Relaxed point defects in Zr7Sc8N6 (R-3m)

Each is one defect in a periodic cell, named by the atoms that it adds and removes. Nearby atoms may have rearranged, and its site needn't be the most stable one. Unless it was free, the lattice is the bulk crystal's, which may come from another functional.

One N vacancy (N41Sc56Zr49), relaxed in r2SCAN:
146
Lattice="8.037 2.7841 0 1.6074 8.3523 0 1.6074 0.928 39.1675" pbc="T T T"
Zr 0 0 0.002
Zr 1.608 2.784 -0.003
Zr 4.822 2.784 -0.003
Zr 3.215 5.568 -0.003
Zr 6.431 5.568 -0.003
Zr 4.821 8.351 -0.003
Zr 8.037 8.354 -0.003
Zr 3.216 1.856 2.546
Zr 1.607 4.64 2.546
Zr 4.823 4.641 2.546
Zr 8.038 4.639 2.547
Zr 3.214 7.424 2.547
Zr 6.43 7.424 2.541
Zr 8.038 10.21 2.547
Sc 1.605 2.798 5.355
Sc 4.812 2.775 5.355
Sc 3.229 5.565 5.355
Sc 6.435 5.576 5.358
Sc 4.827 8.345 5.358
Sc 8.028 8.353 5.358
Sc 9.645 11.137 5.397
N 3.207 1.852 6.519
N 4.831 4.636 6.519
N 8.037 4.633 6.516
N 1.608 4.65 6.519
N 3.209 7.429 6.516
N 6.43 7.425 6.502
N 8.044 10.212 6.516
Sc 1.68 0.97 7.851
Sc 3.215 3.713 7.895
Sc 6.358 3.754 7.851
Sc 1.608 6.414 7.851
Sc 4.814 6.507 7.898
Sc 8.033 6.484 7.898
Sc 6.443 9.283 7.898
N 1.6 2.776 9.153
N 4.834 2.782 9.153
N 3.211 5.58 9.153
N 6.434 5.557 9.152
N 4.81 8.355 9.152
N 8.046 8.362 9.152
Sc 3.203 1.853 10.412
Sc 4.832 4.631 10.412
Sc 1.611 4.653 10.412
Sc 6.43 7.425 10.415
Sc 8.037 4.723 10.457
Sc 3.287 7.384 10.457
Sc 7.967 10.167 10.457
N 1.601 0.926 11.791
N 3.215 3.713 11.805
N 6.436 3.708 11.791
N 4.815 6.501 11.788
N 8.037 6.488 11.788
N 6.438 9.285 11.788
N 9.646 9.289 11.791
Sc 1.616 2.785 12.947
Sc 4.818 2.792 12.947
Sc 3.211 5.561 12.947
Sc 9.645 11.137 12.907
Sc 6.417 5.573 12.951
Sc 8.04 8.339 12.951
Sc 4.833 8.362 12.951
Zr 1.608 0.928 15.753
Zr 3.215 3.712 15.76
Zr 6.43 3.713 15.753
Zr 4.821 6.496 15.756
Zr 8.038 6.496 15.756
Zr 6.43 9.282 15.756
Zr 9.644 9.281 15.753
Zr 1.608 2.782 18.29
Zr 4.824 2.786 18.29
Zr 3.212 5.569 18.29
Zr 6.429 5.567 18.289
Zr 4.821 8.353 18.289
Zr 8.038 8.353 18.289
Zr 9.644 11.136 18.283
Zr 1.607 0.927 20.882
Zr 3.215 3.712 20.885
Zr 6.431 3.713 20.882
Zr 4.822 6.496 20.884
Zr 8.037 6.496 20.884
Zr 6.43 9.28 20.884
Zr 9.643 9.281 20.882
Zr 1.607 2.783 23.414
Zr 4.823 2.784 23.414
Zr 3.214 5.569 23.414
Zr 6.429 5.568 23.414
Zr 4.822 8.352 23.414
Zr 8.037 8.352 23.414
Zr 9.644 11.136 23.413
Sc 1.607 0.928 26.239
Sc 3.214 3.712 26.239
Sc 6.429 3.712 26.239
Sc 4.822 6.496 26.239
Sc 8.037 6.496 26.239
Sc 6.429 9.28 26.239
Sc 9.644 9.28 26.239
N 1.607 2.784 27.367
N 4.822 2.784 27.368
N 3.214 5.568 27.367
N 6.429 5.568 27.368
N 4.822 8.352 27.368
N 8.037 8.352 27.367
N 9.644 11.136 27.368
Sc 3.214 1.856 28.76
Sc 4.822 4.64 28.76
Sc 8.037 4.64 28.76
Sc 3.214 7.424 28.76
Sc 6.429 7.424 28.76
Sc 9.644 7.424 28.76
Sc 8.037 10.208 28.76
N 1.607 0.928 30.014
N 3.214 3.712 30.014
N 6.429 3.712 30.014
N 4.822 6.496 30.014
N 8.036 6.496 30.014
N 6.429 9.28 30.014
N 9.644 9.28 30.014
Sc 4.822 2.784 31.266
Sc 3.214 5.568 31.266
Sc 6.429 5.568 31.266
Sc 9.644 5.568 31.266
Sc 4.822 8.352 31.266
Sc 8.036 8.352 31.266
Sc 9.644 11.136 31.266
N 3.214 1.855 32.66
N 4.822 4.64 32.66
N 8.037 4.64 32.66
N 3.214 7.424 32.66
N 6.429 7.424 32.66
N 9.644 7.424 32.66
N 8.037 10.208 32.66
Sc 1.607 0.928 33.789
Sc 3.214 3.712 33.789
Sc 6.429 3.712 33.789
Sc 4.822 6.496 33.789
Sc 8.036 6.496 33.789
Sc 6.429 9.28 33.789
Sc 9.644 9.28 33.789
Zr 3.214 1.856 36.622
Zr 4.822 4.64 36.621
Zr 8.038 4.64 36.622
Zr 3.215 7.425 36.622
Zr 6.43 7.424 36.621
Zr 9.644 7.425 36.621
Zr 8.036 10.208 36.621
